Relaxed structures from a DFT study of Al on Ga's site next to a vacancy of Ga in Ga2O3 (C2/m); on the Ga site with 4 O at 1.84 to 1.87 Å

They can include metastable forms, forms that only their symmetry keeps from distorting, and reference structures, such as a clean host or a free molecule. Many lattices were held, and may come from another functional. Learned potentials proposed many of the starting structures, and made any amorphous part.

A supercell with the defect (1 Al, 66 Ga and 102 O atoms, charge -3), relaxed in r2SCAN:
169
Lattice="-3.3507 -4.5598 -11.2842 -1.3888 -12.1593 5.641 -10.8679 6.0797 -5.6454" pbc="T T T"
Ga -13.547 1.516 -15.27
O -13.072 -4.548 -13.516
O -13.076 -1.513 -13.504
O -13.085 1.504 -13.49
Ga -10.171 -2.997 -12.946
Ga -10.169 0.094 -12.943
O -9.203 -1.458 -12.653
O -9.189 -4.514 -12.639
Ga -13.407 -6.084 -12.371
Ga -13.413 -3.037 -12.345
Ga -13.413 -0.002 -12.32
O -11.56 -6.072 -11.726
O -11.531 -3.024 -11.665
O -5.353 -4.49 -11.628
O -11.511 0.003 -11.647
O -13.59 -7.593 -10.966
O -7.36 -6.074 -11.038
O -13.593 -4.555 -10.962
O -7.454 -3.037 -10.905
O -13.576 -1.512 -10.934
Ga -11.714 -7.582 -10.255
Ga -11.71 -4.571 -10.261
Ga -11.662 1.519 -10.261
Ga -11.687 -10.596 -10.213
Ga -5.664 -6.074 -10.213
Ga -5.561 -3.04 -10.241
Ga -11.67 -1.554 -10.224
O -9.771 -10.532 -9.894
O -3.694 -6.072 -9.92
O -9.761 -1.632 -9.9
O -9.754 1.46 -9.922
O -9.877 -7.485 -9.778
O -9.875 -4.678 -9.781
Ga -8.795 -8.924 -9.596
Ga -8.793 -3.241 -9.598
Ga -8.791 -0.093 -9.631
O -12.038 -12.128 -9.076
O -12.134 -9.107 -9.083
O -5.878 -7.622 -9.075
O -11.931 -6.075 -9.108
O -5.89 -4.54 -9.061
O -12.128 -3.043 -9.087
O -5.873 -1.504 -9.083
O -12.013 -0.019 -9.088
O -11.994 3.029 -9.106
Al -10.173 -6.08 -8.465
O -8.309 -0.032 -7.856
O -8.332 -12.141 -7.844
O -8.219 -9.117 -7.845
O -8.416 -6.085 -7.823
O -8.213 -3.053 -7.85
Ga -5.45 -10.648 -7.32
Ga -11.553 -8.92 -7.335
Ga -5.452 -7.607 -7.301
Ga -5.449 -4.56 -7.292
Ga -11.551 -3.234 -7.337
Ga -5.414 -1.515 -7.302
Ga -11.549 -0.087 -7.309
Ga -11.557 2.99 -7.326
O -10.473 -7.481 -7.15
O -10.47 -4.673 -7.154
O -4.451 -12.17 -7.037
O -10.586 -10.529 -7.032
O -4.454 -9.129 -7.013
O -4.459 -6.087 -6.996
O -4.445 -3.049 -7.01
O -10.576 -1.627 -7.037
O -10.558 1.458 -7.032
O -10.571 4.521 -7.006
Ga -8.683 -13.678 -6.671
Ga -8.677 -10.608 -6.708
Ga -8.636 -7.59 -6.672
Ga -8.633 -4.578 -6.675
Ga -2.527 -3.039 -6.687
Ga -8.661 -1.565 -6.719
Ga -8.656 1.494 -6.698
O -6.778 -13.663 -6.015
O -6.771 -10.647 -5.998
O -12.892 -9.122 -6.029
O -6.754 -7.605 -5.969
O -6.757 -4.565 -5.967
O -6.761 -1.509 -5.999
O -6.771 1.523 -6.01
O -12.987 -6.086 -5.894
O -8.835 -12.163 -5.285
O -8.814 -9.135 -5.268
O -2.7 -4.575 -5.272
O -8.809 -3.034 -5.276
O -2.738 -1.59 -5.3
O -8.821 -0.009 -5.294
O -8.837 3.037 -5.279
O -8.787 -6.087 -5.207
Ga -6.935 -12.155 -4.611
Ga -6.932 -9.121 -4.587
Ga -13.079 -7.559 -4.645
Ga -6.939 -6.073 -4.561
Ga -6.939 -3.027 -4.579
Ga -6.938 0.006 -4.596
Ga -6.95 3.066 -4.591
O -5.034 -15.189 -4.276
O -5.021 -12.15 -4.292
O -5.024 -9.109 -4.273
O -11.159 -7.645 -4.293
O -11.163 -4.565 -4.301
O -5.043 -3.037 -4.274
O -11.152 -1.525 -4.295
O -5.037 0.037 -4.283
O -11.159 1.514 -4.29
O -5.027 -6.068 -4.25
Ga -4.031 -13.677 -3.996
Ga -4.028 -10.631 -3.984
Ga -10.175 -9.16 -3.988
Ga -4.029 -7.589 -3.966
Ga -10.203 -6.103 -4.027
Ga -4.033 -4.54 -3.961
Ga -10.175 -3.056 -4.007
Ga -4.053 -1.5 -4.009
Ga -10.168 0 -4.005
Ga -10.206 3.056 -3.998
O -7.271 -10.645 -3.427
O -7.275 -7.61 -3.417
O -7.283 -4.544 -3.412
O -7.261 -1.501 -3.419
O -7.291 1.542 -3.441
O -3.556 -1.506 -2.265
O -3.59 -13.699 -2.227
O -3.601 -10.618 -2.211
O -9.706 -9.14 -2.207
O -3.602 -7.581 -2.186
O -9.735 -6.098 -2.228
O -3.59 -4.537 -2.184
O -9.713 -3.054 -2.236
O -3.613 1.532 -2.184
Ga -6.79 -10.658 -1.649
Ga -6.829 -7.6 -1.644
Ga -6.82 -4.545 -1.641
Ga -6.792 -1.496 -1.62
O -5.785 -12.168 -1.368
O -5.838 -9.115 -1.359
O -5.845 -6.076 -1.352
O -11.952 -4.564 -1.373
O -5.832 -3.036 -1.348
Ga -3.814 -12.167 -1.075
Ga -10.061 -7.604 -1.052
Ga -10.056 -4.57 -1.07
Ga -3.922 -9.118 -1.028
Ga -3.934 -6.052 -1.022
Ga -3.914 -2.975 -1.004
Ga -3.918 -0.038 -1.004
O -2.025 -9.128 -0.381
O -8.175 -7.591 -0.353
O -2.03 -6.102 -0.37
O -8.187 -4.567 -0.372
O -1.994 -3.114 -0.372
O -4.134 -10.566 0.369
O -4.099 -7.577 0.367
O -10.237 -6.091 0.353
O -4.103 -4.552 0.377
Ga -2.215 -10.704 1.001
Ga -2.194 -7.627 1.019
Ga -2.207 -4.562 1.026
O -6.437 -9.058 1.385
Ga -5.44 -10.591 1.677
Ga -5.447 -7.513 1.662
O -2.538 -9.142 2.182
O -2.525 -6.098 2.184
O -2.573 -12.172 2.263
Ga -2.076 -12.18 4.007
Ga -2.093 -9.139 3.957
